Relaxed point defects in InGaP2 (P-4m2)

Each is one defect in a periodic cell, named by the atoms that it adds and removes. Nearby atoms may have rearranged, and its site needn't be the most stable one. Unless it was free, the lattice is the bulk crystal's, which may come from another functional.

Sb in place of one P atom (Ga24In24P47Sb), relaxed in r2SCAN:
96
Lattice="0 8.0039 11.4355 8.0039 -12.0059 0 8.0039 12.0059 0" pbc="T T T"
In 8.003 -3.958 0.002
In 4 -0.003 0.007
In 8.003 0.016 0.004
In 12.006 -0.003 0.007
In 4 4.005 0.006
In 12.005 4.006 0.004
Sb 8.004 -10.006 1.531
P 8.002 -5.949 1.546
P 4.004 6.006 1.548
P 8.006 5.98 1.544
P 12.004 6.007 1.546
P 4.004 -2.002 1.552
P 8.003 -1.973 1.555
P 12.005 -2.002 1.552
P 4.06 2 1.554
P 8.005 2.004 1.552
P 11.948 2.002 1.553
P 8.005 9.95 1.551
Ga 5.998 -5.994 2.855
Ga 10.006 -5.993 2.853
Ga 6.003 -1.994 2.863
Ga 10.003 -1.994 2.862
Ga 6.033 2.001 2.865
Ga 9.975 2.001 2.866
Ga 6.007 6.003 2.854
Ga 10.003 6.001 2.855
Ga 6 10.001 2.859
Ga 10.008 10.002 2.858
Ga 2.164 2 2.964
Ga 13.844 1.998 2.962
P 6.001 -3.997 4.169
P 10.007 -3.997 4.167
P 2.035 -0.026 4.206
P 6.006 0.001 4.176
P 10.003 0.001 4.176
P 13.976 -0.027 4.205
P 2.032 4.032 4.194
P 6.009 4.004 4.164
P 9.995 4.004 4.167
P 13.977 4.029 4.195
P 6.002 8 4.166
P 10.004 8 4.166
In 8.004 -4.007 5.715
In 8.005 0 5.726
In 11.986 -0.018 5.75
In 0 3.994 5.707
In 4.026 4.023 5.729
In 8.001 4.013 5.722
In 11.981 4.023 5.728
In 4.003 8.007 5.717
In 8.003 8.009 5.716
In 12.002 8.005 5.716
In 8.005 12.012 5.716
In 4.025 -0.02 5.752
P 8.002 -6.012 7.257
P 8.005 -2.007 7.266
P 3.994 2.012 7.253
P 8.005 2.009 7.264
P 12.013 2.013 7.254
P 4.024 6.008 7.265
P 8.004 6.013 7.271
P 11.983 6.008 7.265
P 3.997 9.992 7.284
P 8.003 10.008 7.265
P 12.012 9.99 7.285
P 8.003 14.008 7.265
Ga 2.016 5.984 8.548
Ga 13.99 5.984 8.55
Ga 6.009 -2.008 8.58
Ga 9.999 -2.008 8.58
Ga 5.987 2.022 8.555
Ga 10.019 2.023 8.557
Ga 6.007 6.015 8.583
Ga 9.998 6.016 8.584
Ga 6.005 10.005 8.579
Ga 10.001 10.007 8.578
Ga 6.001 14.007 8.572
Ga 10.005 14.008 8.572
P 5.971 0.024 9.845
P 10.036 0.024 9.845
P 2.003 3.998 9.879
P 6.005 4.01 9.883
P 10.004 4.012 9.883
P 14.003 3.998 9.879
P 2.029 7.972 9.85
P 6.005 8.01 9.892
P 10.002 8.012 9.892
P 13.977 7.972 9.852
P 5.998 12.007 9.881
P 10.007 12.008 9.881
In 8.002 0.16 11.314
In 8.003 19.846 11.319
In 4.002 4.006 11.432
In 12.004 4.005 11.434
In 8.003 11.995 11.427
In 8.003 15.971 11.43

Sb in place of one P atom (Ga24In24P47Sb, charge +1, atomic moments summing to 0.6 μB), relaxed in r2SCAN:
96
Lattice="0 8.0039 11.4355 8.0039 -12.0059 0 8.0039 12.0059 0" pbc="T T T"
In 4.003 -0.002 0.003
In 12.003 -0.001 0.002
In 4.003 4.008 0
In 12.003 4.007 -0.001
Sb 8.007 -10.006 1.548
P 8.005 -5.972 1.547
P 4.005 -1.999 1.549
P 12.005 -2 1.549
P 4.067 2.003 1.549
P 4.006 6.006 1.545
P 8.005 5.991 1.54
P 12.004 6.006 1.543
P 8.005 -1.984 1.558
P 8.006 2.006 1.55
P 11.946 2.004 1.551
P 8.004 9.975 1.553
Ga 5.994 -6 2.849
Ga 10.013 -5.997 2.849
Ga 6.007 6.008 2.85
Ga 10.002 6.006 2.849
Ga 6.001 -1.995 2.86
Ga 10.006 -1.996 2.858
Ga 6.036 2.005 2.864
Ga 9.974 2.004 2.862
Ga 5.995 10.008 2.855
Ga 10.013 10.009 2.855
Ga 2.179 2.006 2.962
Ga 13.835 2.001 2.959
P 6 -4.002 4.163
P 10.007 -4 4.163
P 2.034 -0.021 4.204
P 6.008 0.003 4.172
P 10.004 0.002 4.171
P 13.979 -0.023 4.204
P 2.034 4.034 4.198
P 6.012 4.008 4.162
P 9.995 4.008 4.163
P 13.977 4.029 4.195
P 6.006 8.004 4.162
P 10 8.003 4.16
In 8.003 -4.007 5.704
In 4.026 -0.013 5.744
In 8.006 0.001 5.716
In 11.986 -0.014 5.742
In 0 3.992 5.704
In 4.031 4.025 5.725
In 8.003 4.017 5.716
In 11.977 4.021 5.722
In 4.006 8.007 5.707
In 8.003 8.011 5.712
In 11.998 8.006 5.705
In 8.006 12.016 5.714
P 8.003 -6.008 7.254
P 8.006 -2.008 7.262
P 3.998 2.013 7.254
P 8.006 2.008 7.262
P 12.012 2.013 7.253
P 4.027 6.011 7.263
P 8.005 6.012 7.271
P 11.98 6.008 7.261
P 4.001 9.994 7.275
P 8.003 10.009 7.265
P 12.008 9.99 7.276
P 8.005 14.011 7.269
Ga 5.99 2.029 8.548
Ga 10.019 2.029 8.548
Ga 2.017 5.982 8.539
Ga 13.988 5.981 8.537
Ga 6.004 -2.008 8.562
Ga 10.005 -2.008 8.564
Ga 6.009 6.016 8.58
Ga 9.997 6.017 8.58
Ga 6.005 10.007 8.575
Ga 10.001 10.008 8.574
Ga 6.001 14.01 8.569
Ga 10.007 14.012 8.571
P 5.967 0.022 9.836
P 10.04 0.023 9.837
P 2.035 7.976 9.843
P 13.973 7.974 9.843
P 2.006 4.004 9.88
P 6.005 4.01 9.884
P 10.005 4.01 9.884
P 14.001 4.003 9.878
P 6.007 8.011 9.891
P 10.002 8.011 9.89
P 5.998 12.011 9.877
P 10.009 12.01 9.877
In 8.002 0.155 11.282
In 8.003 19.854 11.287
In 4.003 4.008 11.431
In 8.004 4.035 11.429
In 12.005 4.006 11.43
In 8.004 8.015 11.434
In 8.003 12.001 11.417
In 8.002 15.988 11.418
